Relaxed surfaces of NiS (P213)

Miller indices refer to the conventional cell with roughly a = 9.6 Å. A slab's termination, or an adsorbate's site, needn't be the most stable one. Unless it was free, the lattice is the bulk crystal's, which may come from another functional.

A (110) slab (64 Ni and 64 S atoms), relaxed in PBEsol with the first 48 atoms held:
128
Lattice="9.7502 0 0 0 13.7888 0 0 0 27.993" pbc="T T F"
S 2.536 0.01 12.347
Ni 4.864 0.015 12.273
Ni 1.22 1.731 12.298
Ni 8.493 1.808 12.316
S 2.442 3.441 12.273
Ni 8.441 5.123 12.279
Ni 1.225 5.162 12.273
S 2.535 6.915 12.266
Ni 4.886 6.894 12.288
S 7.214 6.969 12.283
Ni 1.207 8.635 12.258
S 7.472 10.116 12.273
S 2.433 10.342 12.279
Ni 8.502 11.974 12.309
Ni 1.242 12.073 12.282
S 7.215 13.782 12.293
S 7.153 3.447 12.499
S 4.921 1.696 13.884
S 4.935 5.208 13.894
Ni 6.132 10.299 13.912
S 4.865 12.12 13.914
Ni 3.669 3.462 13.98
Ni 8.53 6.919 14.004
S 4.829 8.506 13.969
S 9.704 8.73 14.024
Ni 3.655 10.317 13.989
Ni 8.544 13.774 14.013
S 0.046 1.751 14.109
S 9.741 5.116 14.079
Ni 1.257 6.937 14.081
S 0.06 12.028 14.099
S 2.278 0 15.494
S 7.412 3.437 15.646
S 7.317 0.006 15.72
Ni 3.618 1.639 15.677
Ni 6.095 1.716 15.695
Ni 9.739 3.432 15.72
S 2.34 3.454 15.7
Ni 6.117 5.163 15.711
Ni 3.627 5.262 15.684
S 7.308 6.894 15.714
S 2.597 7.12 15.72
Ni 6.082 8.601 15.735
Ni 0.011 10.342 15.705
S 2.339 10.267 15.71
S 7.41 10.321 15.727
Ni 3.566 12.113 15.714
Ni 6.1 12.074 15.72
S 5.274 1.373 7.031
S 4.641 8.395 7.126
S 4.725 12.208 7.102
Ni 6.298 3.207 7.209
S 4.492 4.252 7.254
Ni 4.294 10.314 7.851
Ni 3.685 2.242 8.209
S 2.072 6.801 8.388
S 7.449 13.554 8.549
S 2.504 0.394 8.58
S 7.239 6.861 8.613
Ni 6.057 8.621 8.742
Ni 6.113 11.914 8.749
Ni 6.053 5.109 8.759
S 2.202 10.344 8.792
S 7.536 3.43 8.912
S 2.068 3.538 8.862
Ni 3.417 5.255 8.892
Ni 3.369 8.367 8.899
S 7.55 10.258 8.87
Ni 3.474 12.334 8.864
Ni 6.32 1.498 8.954
Ni 9.71 3.446 9.331
Ni 9.713 10.312 9.339
Ni 1.465 0.025 10.418
Ni 1.367 6.899 10.384
Ni 8.326 6.877 10.437
Ni 8.369 13.783 10.437
S 0.001 1.684 10.507
Ni 3.592 3.361 10.487
S 9.698 5.205 10.496
S 9.698 8.562 10.514
Ni 3.632 10.344 10.487
S 0.023 12.099 10.488
S 4.87 1.61 10.586
Ni 6.107 3.389 10.635
S 4.853 5.213 10.556
S 4.844 8.504 10.601
Ni 6.14 10.299 10.61
S 4.88 12.135 10.589
Ni 1.232 0.058 17.358
S 9.745 1.837 17.407
S 0.005 5.101 17.404
Ni 1.265 6.937 17.383
S 9.719 8.732 17.392
S 9.728 12.023 17.437
Ni 8.467 0.086 17.506
S 4.877 1.763 17.486
S 4.898 5.137 17.505
Ni 8.507 6.892 17.506
S 4.823 8.674 17.479
S 4.823 12.031 17.497
Ni 6.34 3.422 17.575
Ni 3.494 3.453 17.556
Ni 6.242 10.337 17.609
Ni 3.451 10.359 17.556
Ni 4.835 0.002 18.662
Ni 4.838 6.924 18.654
Ni 1.445 1.949 19.039
S 2.66 0.017 19.081
Ni 8.349 4.902 19.129
S 2.675 6.978 19.123
Ni 8.244 8.869 19.094
Ni 8.292 11.981 19.101
S 6.943 13.698 19.131
Ni 1.238 5.322 19.244
S 7.077 6.892 19.201
Ni 1.178 12.127 19.234
Ni 1.182 8.615 19.251
S 7.379 3.053 19.413
S 2.574 3.682 19.444
S 2.363 10.375 19.38
S 6.947 10.435 19.605
Ni 8.56 1.205 19.784
Ni 9.169 6.922 20.142
S 9.367 12.984 20.739
Ni 1.423 0.241 20.784
S 9.6 5.028 20.891
S 9.517 8.842 20.867
S 0.399 2.074 20.962

A (100) slab (64 Ni and 64 S atoms), relaxed in PBEsol with the first 64 atoms held:
128
Lattice="9.7502 0 0 0 9.7502 0 0 0 32.3334" pbc="T T F"
Ni 4.864 0.011 11.914
S 7.215 0.01 11.944
S 4.921 2.339 11.865
S 7.412 4.815 11.879
S 2.34 4.865 11.906
Ni 9.739 4.864 11.935
S 0.019 7.215 11.934
S 4.894 7.41 11.915
S 2.536 0.06 11.97
S 0.046 2.536 11.984
Ni 6.095 3.634 13.131
Ni 3.65 6.1 13.15
Ni 1.242 8.544 13.145
Ni 8.544 1.22 13.166
Ni 3.618 3.566 13.173
Ni 6.184 6.123 13.182
Ni 8.502 8.493 13.234
S 2.278 2.278 14.203
S 9.691 4.921 14.263
S 4.865 9.731 14.265
S 7.317 2.442 14.358
S 2.433 7.317 14.366
S 0.06 0.046 14.461
S 4.885 4.856 14.459
S 7.472 7.153 14.522
Ni 3.566 1.248 15.543
Ni 1.248 3.618 15.491
Ni 6.1 1.225 15.575
Ni 8.509 3.669 15.58
Ni 1.207 6.095 15.558
Ni 6.132 8.441 15.552
Ni 3.655 8.509 15.593
S 9.704 7.412 16.74
S 9.731 2.34 16.79
S 4.856 2.535 16.809
S 2.535 4.885 16.781
Ni 4.886 4.886 16.811
S 7.214 4.935 16.754
Ni 0.011 9.739 16.789
S 2.339 9.691 16.846
S 7.41 9.741 16.819
S 4.829 7.214 16.859
Ni 3.634 1.207 18.02
Ni 1.225 3.65 18.025
Ni 8.53 6.117 18.006
Ni 1.257 6.184 18.048
Ni 6.082 8.53 18.041
Ni 6.123 1.257 18.109
Ni 8.441 3.627 18.057
S 0.01 0.019 19.14
S 4.935 4.829 19.138
S 2.597 7.472 19.078
S 2.442 2.433 19.242
S 7.308 7.308 19.233
S 9.741 4.894 19.335
S 4.815 9.704 19.336
S 7.153 2.597 19.397
Ni 8.493 1.309 20.427
Ni 3.669 3.655 20.433
Ni 3.627 6.132 20.366
Ni 1.309 8.502 20.418
Ni 8.525 8.525 20.45
Ni 1.22 1.242 20.468
Ni 6.117 6.082 20.455
S 1.889 0.645 6.777
S 0.38 2.091 6.877
S 0.045 7.554 7.002
S 7.439 0.011 7.052
S 4.844 2.675 7.06
S 2.661 4.9 7.091
S 7.091 4.853 7.105
S 4.712 7.047 7.296
Ni 9.6 9.691 7.411
Ni 4.895 4.878 7.524
Ni 3.582 1.245 8.063
Ni 1.17 3.705 8.119
Ni 8.575 6.139 8.059
Ni 6.012 8.52 8.083
Ni 6.012 1.203 8.155
Ni 1.263 6.173 8.164
Ni 8.406 3.744 8.326
S 2.409 2.466 9.348
S 7.297 7.332 9.294
S 2.633 7.405 9.259
S 7.221 2.425 9.413
S 4.702 9.677 9.377
S 9.746 4.924 9.503
S 0.002 9.732 9.536
S 4.997 4.772 9.649
Ni 1.277 1.285 10.696
Ni 8.488 1.307 10.697
Ni 3.579 3.57 10.707
Ni 3.623 6.141 10.667
Ni 6.218 6.186 10.72
Ni 8.447 8.446 10.7
Ni 1.361 8.454 10.661
Ni 4.923 0.015 21.468
S 7.34 4.694 21.54
S 0.035 2.572 21.647
S 2.374 4.897 21.647
Ni 9.626 4.859 21.584
S 7.191 0.068 21.723
S 9.745 7.241 21.67
S 2.529 0.059 21.8
S 4.87 2.324 21.766
S 4.923 7.399 21.785
Ni 8.276 1.575 22.916
Ni 6.331 6.058 22.934
Ni 3.713 3.673 22.961
Ni 1.19 8.597 22.995
Ni 8.453 8.619 22.997
Ni 6.325 3.462 23.053
Ni 3.692 6.121 23.069
Ni 3.594 8.531 23.328
Ni 3.628 1.232 23.371
Ni 6.031 0.983 23.548
Ni 5.988 8.356 23.61
Ni 0.574 2.461 23.769
Ni 1.709 4.776 23.819
Ni 9.722 6.6 23.799
S 9.356 4.512 23.925
S 0.047 0.366 24.071
S 5.094 4.829 24.197
S 2.122 7.047 24.294
S 7.613 7.132 24.353
S 2.517 2.732 24.534
S 7.236 2.332 24.625
S 4.683 9.669 24.832

A (111) slab (64 Ni and 64 S atoms), relaxed in PBEsol with the first 49 atoms held:
128
Lattice="13.7888 0 0 6.8944 11.9415 0 0 0 25.2385" pbc="T T F"
Ni 6.91 1.99 10.535
Ni 5.163 4.962 10.535
Ni 8.61 4.989 10.535
S 0 0 11.211
S 6.888 0.003 11.221
S 3.457 0.124 11.214
S 11.953 2.932 11.214
S 3.453 5.974 11.221
S 10.342 5.964 11.221
S 5.273 8.886 11.214
S 10.362 0.075 11.28
S 1.779 2.93 11.28
S 5.143 2.958 11.336
S 8.656 2.975 11.336
S 6.885 6.008 11.336
S 13.769 6.054 11.269
S 8.542 8.936 11.28
S 12.147 8.932 11.269
S 15.45 8.897 11.269
Ni 13.746 3.963 12.013
Ni 17.273 9.923 12.013
Ni 10.348 9.997 12.013
Ni 3.462 1.981 12.619
Ni 10.342 2.008 12.619
Ni 6.879 7.952 12.619
Ni 13.789 7.961 12.644
Ni 0 0 13.319
Ni 10.366 5.974 13.322
Ni 17.221 5.99 13.322
Ni 13.779 11.918 13.322
S 6.894 3.98 13.756
S 1.799 1.046 13.993
S 5.069 0.968 13.968
S 8.68 1.023 13.96
S 11.983 1.035 13.993
S 3.44 3.913 13.96
S 10.416 3.905 13.968
S 12.177 6.945 13.984
S 8.563 7.006 13.96
S 5.199 7.068 13.968
S 15.475 7.074 13.984
S 6.901 9.86 13.993
S 13.714 9.865 13.984
S 13.563 4.111 14.125
S 17.236 9.69 14.125
S 10.567 10.082 14.125
Ni 6.858 2.067 14.679
Ni 8.57 4.906 14.679
Ni 5.255 4.969 14.679
Ni 13.785 0.022 7.66
Ni 10.335 6.019 7.669
S 13.773 7.964 7.686
Ni 6.866 3.961 8.22
S 14.096 1.941 8.295
S 8.679 4.995 8.347
S 15.538 5.004 8.334
S 12.113 5.197 8.258
S 17.017 7.821 8.285
S 10.358 8.002 8.307
S 8.437 10.771 8.272
S 12.327 10.838 8.285
S 15.518 10.898 8.336
S 18.88 11.218 8.292
S 6.861 1.869 8.37
S 5.07 5.04 8.366
Ni 13.703 3.933 8.735
Ni 17.371 9.843 8.697
Ni 10.385 10.158 8.696
S 10.755 2.302 8.84
S 6.456 8.151 8.777
S 3.52 1.428 8.885
Ni 13.821 6.35 9.044
Ni 15.193 8.769 9.024
Ni 10.238 0.305 9.077
Ni 8.765 2.84 9.129
Ni 2.091 2.911 9.09
Ni 4.961 2.901 9.14
Ni 6.868 6.15 9.144
Ni 8.407 8.777 9.101
Ni 12.395 8.792 9.05
Ni 12.076 4.958 10.447
Ni 17.248 7.96 10.434
Ni 12.063 10.957 10.437
Ni 13.764 2.017 10.484
Ni 15.487 4.977 10.513
Ni 10.351 7.995 10.515
Ni 15.525 10.927 10.52
Ni 18.949 10.916 10.484
Ni 8.653 10.954 10.474
Ni 15.555 10.885 14.645
Ni 13.774 2.056 14.728
Ni 15.443 4.989 14.669
Ni 10.384 8.02 14.676
Ni 8.675 10.921 14.727
Ni 18.884 10.889 14.702
Ni 8.804 1.092 16.148
Ni 12.001 0.96 16.193
Ni 1.826 1.08 16.191
Ni 5.108 1.057 16.171
Ni 3.49 3.811 16.17
Ni 10.296 3.875 16.161
Ni 12.084 6.847 16.161
Ni 5.349 7.015 16.156
Ni 8.406 6.996 16.164
Ni 15.525 7.112 16.17
Ni 13.861 9.825 16.171
Ni 6.872 9.906 16.196
Ni 13.704 4.006 16.306
Ni 10.383 10.011 16.305
S 15.661 10.917 16.822
S 13.788 1.946 16.95
S 6.935 2.085 16.85
S 5.288 4.917 16.852
S 8.46 4.89 16.85
S 15.529 4.995 16.872
S 10.286 7.948 16.88
S 18.871 10.875 16.859
S 13.735 7.886 16.971
S 17.354 7.997 16.951
S 12.136 10.938 17.019
S 8.582 10.995 16.958
S 10.43 2.01 17.131
S 3.476 1.946 17.185
S 11.984 4.883 17.177
S 6.88 8.042 17.182
Ni 7.013 0.032 17.355
Ni 3.526 5.946 17.4
Ni 10.191 5.941 17.471
